Relaxed structures from a DFT study of a stack of MoS2, WS2 and WS2 (bottom to top) in AbA BcB AbA stacking; sites lettered from the bottom, anions in capitals, strained to a common lattice

They can include metastable forms, forms that only their symmetry keeps from distorting, and reference structures, such as a clean host or a free molecule. Many lattices were held, and may come from another functional.

A free-standing sheet (1 Mo, 6 S and 2 W atoms), relaxed in r2SCAN+rVV10:
9
Lattice="2.7476 -1.5863 0 2.7476 1.5863 0 0 0 30" pbc="T T F"
S 0 0 7.189
Mo 1.832 0 8.746
S 0 0 10.305
S 1.832 0 13.424
W 3.663 0 14.989
S 1.832 0 16.554
S 0 0 19.686
W 1.832 0 21.251
S 0 0 22.816

A free-standing sheet (1 Mo, 6 S and 2 W atoms), relaxed in rev-vdW-DF2:
9
Lattice="2.7435 -1.584 0 2.7435 1.584 0 0 0 30" pbc="T T F"
S 0 0 7.23
Mo 1.829 0 8.799
S 0 0 10.37
S 1.829 0 13.406
W 3.658 0 14.986
S 1.829 0 16.566
S 0 0 19.615
W 1.829 0 21.195
S 0 0 22.774

A free-standing sheet (1 Mo, 6 S and 2 W atoms), relaxed in optB86b-vdW:
9
Lattice="2.7419 -1.583 0 2.7419 1.583 0 0 0 30" pbc="T T F"
S 0 0 7.208
Mo 1.828 0 8.778
S 0 0 10.349
S 1.828 0 13.405
W 3.656 0 14.985
S 1.828 0 16.566
S 0 0 19.635
W 1.828 0 21.217
S 0 0 22.796

A free-standing sheet (1 Mo, 6 S and 2 W atoms), relaxed in LDA:
9
Lattice="2.7085 -1.5637 0 2.7085 1.5637 0 0 0 30" pbc="T T F"
S 0 0 7.386
Mo 1.806 0 8.94
S 0 0 10.496
S 1.806 0 13.414
W 3.611 0 14.982
S 1.806 0 16.549
S 0 0 19.487
W 1.806 0 21.055
S 0 0 22.621
